Relaxed structures: MgRhSb

In MgRhSb, one Mg atom in 8 was replaced by Ca, In or Sn. All runs used one cell of 24 atoms, in which the atoms and the lattice relaxed.

MgRhSb (F-43m), relaxed in PBEsol (our DFT code):
{"group": "F-43m", "cell": {"a": 6.178}, "sites": [["Mg", "4a", 0, 0, 0], ["Rh", "4d", 0.25, 0.25, 0.75], ["Sb", "4b", 0, 0, 0.5]]}

MgRhSb (F-43m), relaxed in TM (VASP):
{"group": "F-43m", "cell": {"a": 6.17}, "sites": [["Mg", "4a", 0, 0, 0], ["Rh", "4d", 0.25, 0.25, 0.75], ["Sb", "4b", 0, 0, 0.5]]}

MgRhSb (F-43m), relaxed in r2SCAN+D3(BJ) (our DFT code):
{"group": "F-43m", "cell": {"a": 6.166}, "sites": [["Mg", "4a", 0, 0, 0], ["Rh", "4d", 0.25, 0.25, 0.75], ["Sb", "4b", 0, 0, 0.5]]}

MgRhSb (F-43m), relaxed in HSE06 (our DFT code):
{"group": "F-43m", "cell": {"a": 6.182}, "sites": [["Mg", "4a", 0, 0, 0], ["Rh", "4d", 0.25, 0.25, 0.75], ["Sb", "4b", 0, 0, 0.5]]}

Ca substituting for Mg in MgRhSb (F-43m), 1 in 8, relaxed in r2SCAN (our DFT code):
{"group": "F-43m", "cell": {"a": 12.487}, "sites": [["Ca", "4a", 0, 0, 0], ["Mg", "4b", 0, 0, 0.5], ["Mg", "24g", 0.0017, 0.25, 0.75], ["Rh", "16e", 0.1251, 0.1251, 0.6251], ["Rh", "16e", 0.1287, 0.1287, 0.1287], ["Sb", "4c", 0.25, 0.25, 0.25], ["Sb", "4d", 0.25, 0.25, 0.75], ["Sb", "24f", 0, 0, 0.2545]]}

Ca substituting for Mg in MgRhSb (F-43m), 1 in 8, relaxed in PBEsol (our DFT code):
{"group": "F-43m", "cell": {"a": 12.431}, "sites": [["Ca", "4a", 0, 0, 0], ["Mg", "4b", 0, 0, 0.5], ["Mg", "24g", 0.0015, 0.25, 0.75], ["Rh", "16e", 0.1251, 0.1251, 0.6251], ["Rh", "16e", 0.1283, 0.1283, 0.1283], ["Sb", "4c", 0.25, 0.25, 0.25], ["Sb", "4d", 0.25, 0.25, 0.75], ["Sb", "24f", 0, 0, 0.254]]}

Ca substituting for Mg in MgRhSb (F-43m), 1 in 8, relaxed in TM (VASP):
{"group": "F-43m", "cell": {"a": 12.422}, "sites": [["Ca", "4a", 0, 0, 0], ["Mg", "4b", 0, 0, 0.5], ["Mg", "24g", 0.0017, 0.25, 0.75], ["Rh", "16e", 0.1252, 0.1252, 0.6252], ["Rh", "16e", 0.1286, 0.1286, 0.1286], ["Sb", "4c", 0.25, 0.25, 0.25], ["Sb", "4d", 0.25, 0.25, 0.75], ["Sb", "24f", 0, 0, 0.2543]]}

Ca substituting for Mg in MgRhSb (F-43m), 1 in 8, relaxed in r2SCAN+D3(BJ) (our DFT code):
{"group": "F-43m", "cell": {"a": 12.414}, "sites": [["Ca", "4a", 0, 0, 0], ["Mg", "4b", 0, 0, 0.5], ["Mg", "24g", 0.0016, 0.25, 0.75], ["Rh", "16e", 0.1252, 0.1252, 0.6252], ["Rh", "16e", 0.1285, 0.1285, 0.1285], ["Sb", "4c", 0.25, 0.25, 0.25], ["Sb", "4d", 0.25, 0.25, 0.75], ["Sb", "24f", 0, 0, 0.2544]]}

Ca substituting for Mg in MgRhSb (F-43m), 1 in 8, relaxed in HSE06 (our DFT code):
{"group": "F-43m", "cell": {"a": 12.449}, "sites": [["Ca", "4a", 0, 0, 0], ["Mg", "4b", 0, 0, 0.5], ["Mg", "24g", 0.0017, 0.25, 0.75], ["Rh", "16e", 0.1252, 0.1252, 0.6252], ["Rh", "16e", 0.1289, 0.1289, 0.1289], ["Sb", "4c", 0.25, 0.25, 0.25], ["Sb", "4d", 0.25, 0.25, 0.75], ["Sb", "24f", 0, 0, 0.2549]]}

In substituting for Mg in MgRhSb (F-43m), 1 in 8, relaxed in r2SCAN (our DFT code):
{"group": "F-43m", "cell": {"a": 12.44}, "sites": [["In", "4a", 0, 0, 0], ["Mg", "4b", 0, 0, 0.5], ["Mg", "24g", 0.001, 0.25, 0.25], ["Rh", "16e", 0.124, 0.124, 0.124], ["Rh", "16e", 0.1253, 0.1253, 0.6253], ["Sb", "4c", 0.25, 0.25, 0.25], ["Sb", "4d", 0.25, 0.25, 0.75], ["Sb", "24f", 0, 0, 0.2535]]}

In substituting for Mg in MgRhSb (F-43m), 1 in 8, relaxed in PBEsol (our DFT code):
{"group": "F-43m", "cell": {"a": 12.391}, "sites": [["In", "4a", 0, 0, 0], ["Mg", "4b", 0, 0, 0.5], ["Mg", "24g", 0.0009, 0.25, 0.25], ["Rh", "16e", 0.124, 0.124, 0.124], ["Rh", "16e", 0.1253, 0.1253, 0.6253], ["Sb", "4c", 0.25, 0.25, 0.25], ["Sb", "4d", 0.25, 0.25, 0.75], ["Sb", "24f", 0, 0, 0.2533]]}

In substituting for Mg in MgRhSb (F-43m), 1 in 8, relaxed in TM (VASP):
{"group": "F-43m", "cell": {"a": 12.375}, "sites": [["In", "4a", 0, 0, 0], ["Mg", "4b", 0, 0, 0.5], ["Mg", "24g", 0.0008, 0.25, 0.25], ["Rh", "16e", 0.1243, 0.1243, 0.1243], ["Rh", "16e", 0.1253, 0.1253, 0.6253], ["Sb", "4c", 0.25, 0.25, 0.25], ["Sb", "4d", 0.25, 0.25, 0.75], ["Sb", "24f", 0, 0, 0.2531]]}

In substituting for Mg in MgRhSb (F-43m), 1 in 8, relaxed in r2SCAN+D3(BJ) (our DFT code):
{"group": "F-43m", "cell": {"a": 12.37}, "sites": [["In", "4a", 0, 0, 0], ["Mg", "4b", 0, 0, 0.5], ["Mg", "24g", 0.0009, 0.25, 0.25], ["Rh", "16e", 0.1242, 0.1242, 0.1242], ["Rh", "16e", 0.1253, 0.1253, 0.6253], ["Sb", "4c", 0.25, 0.25, 0.25], ["Sb", "4d", 0.25, 0.25, 0.75], ["Sb", "24f", 0, 0, 0.2535]]}

In substituting for Mg in MgRhSb (F-43m), 1 in 8, relaxed in HSE06 (our DFT code):
{"group": "F-43m", "cell": {"a": 12.397}, "sites": [["In", "4a", 0, 0, 0], ["Mg", "4b", 0, 0, 0.5], ["Mg", "24g", 0.001, 0.25, 0.25], ["Rh", "16e", 0.1241, 0.1241, 0.1241], ["Rh", "16e", 0.1253, 0.1253, 0.6253], ["Sb", "4c", 0.25, 0.25, 0.25], ["Sb", "4d", 0.25, 0.25, 0.75], ["Sb", "24f", 0, 0, 0.2532]]}

Sn substituting for Mg in MgRhSb (F-43m), 1 in 8, relaxed in r2SCAN (our DFT code):
{"group": "F-43m", "cell": {"a": 12.45}, "sites": [["Mg", "4b", 0, 0, 0.5], ["Mg", "24g", 0.002, 0.25, 0.25], ["Rh", "16e", 0.1217, 0.1217, 0.1217], ["Rh", "16e", 0.1254, 0.1254, 0.6254], ["Sb", "4c", 0.25, 0.25, 0.25], ["Sb", "4d", 0.25, 0.25, 0.75], ["Sb", "24f", 0, 0, 0.2552], ["Sn", "4a", 0, 0, 0]]}

Sn substituting for Mg in MgRhSb (F-43m), 1 in 8, relaxed in PBEsol (our DFT code):
{"group": "F-43m", "cell": {"a": 12.401}, "sites": [["Mg", "4b", 0, 0, 0.5], ["Mg", "24g", 0.0018, 0.25, 0.25], ["Rh", "16e", 0.1219, 0.1219, 0.1219], ["Rh", "16e", 0.1254, 0.1254, 0.6254], ["Sb", "4c", 0.25, 0.25, 0.25], ["Sb", "4d", 0.25, 0.25, 0.75], ["Sb", "24f", 0, 0, 0.255], ["Sn", "4a", 0, 0, 0]]}

Sn substituting for Mg in MgRhSb (F-43m), 1 in 8, relaxed in TM (VASP):
{"group": "F-43m", "cell": {"a": 12.381}, "sites": [["Mg", "4b", 0, 0, 0.5], ["Mg", "24g", 0.0017, 0.25, 0.25], ["Rh", "16e", 0.1222, 0.1222, 0.1222], ["Rh", "16e", 0.1255, 0.1255, 0.6255], ["Sb", "4c", 0.25, 0.25, 0.25], ["Sb", "4d", 0.25, 0.25, 0.75], ["Sb", "24f", 0, 0, 0.2547], ["Sn", "4a", 0, 0, 0]]}

Sn substituting for Mg in MgRhSb (F-43m), 1 in 8, relaxed in r2SCAN+D3(BJ) (our DFT code):
{"group": "F-43m", "cell": {"a": 12.379}, "sites": [["Mg", "4b", 0, 0, 0.5], ["Mg", "24g", 0.0019, 0.25, 0.25], ["Rh", "16e", 0.1219, 0.1219, 0.1219], ["Rh", "16e", 0.1254, 0.1254, 0.6254], ["Sb", "4c", 0.25, 0.25, 0.25], ["Sb", "4d", 0.25, 0.25, 0.75], ["Sb", "24f", 0, 0, 0.2551], ["Sn", "4a", 0, 0, 0]]}

Sn substituting for Mg in MgRhSb (F-43m), 1 in 8, relaxed in HSE06 (our DFT code):
{"group": "F-43m", "cell": {"a": 12.405}, "sites": [["Mg", "4b", 0, 0, 0.5], ["Mg", "24g", 0.0021, 0.25, 0.25], ["Rh", "16e", 0.1216, 0.1216, 0.1216], ["Rh", "16e", 0.1254, 0.1254, 0.6254], ["Sb", "4c", 0.25, 0.25, 0.25], ["Sb", "4d", 0.25, 0.25, 0.75], ["Sb", "24f", 0, 0, 0.2548], ["Sn", "4a", 0, 0, 0]]}
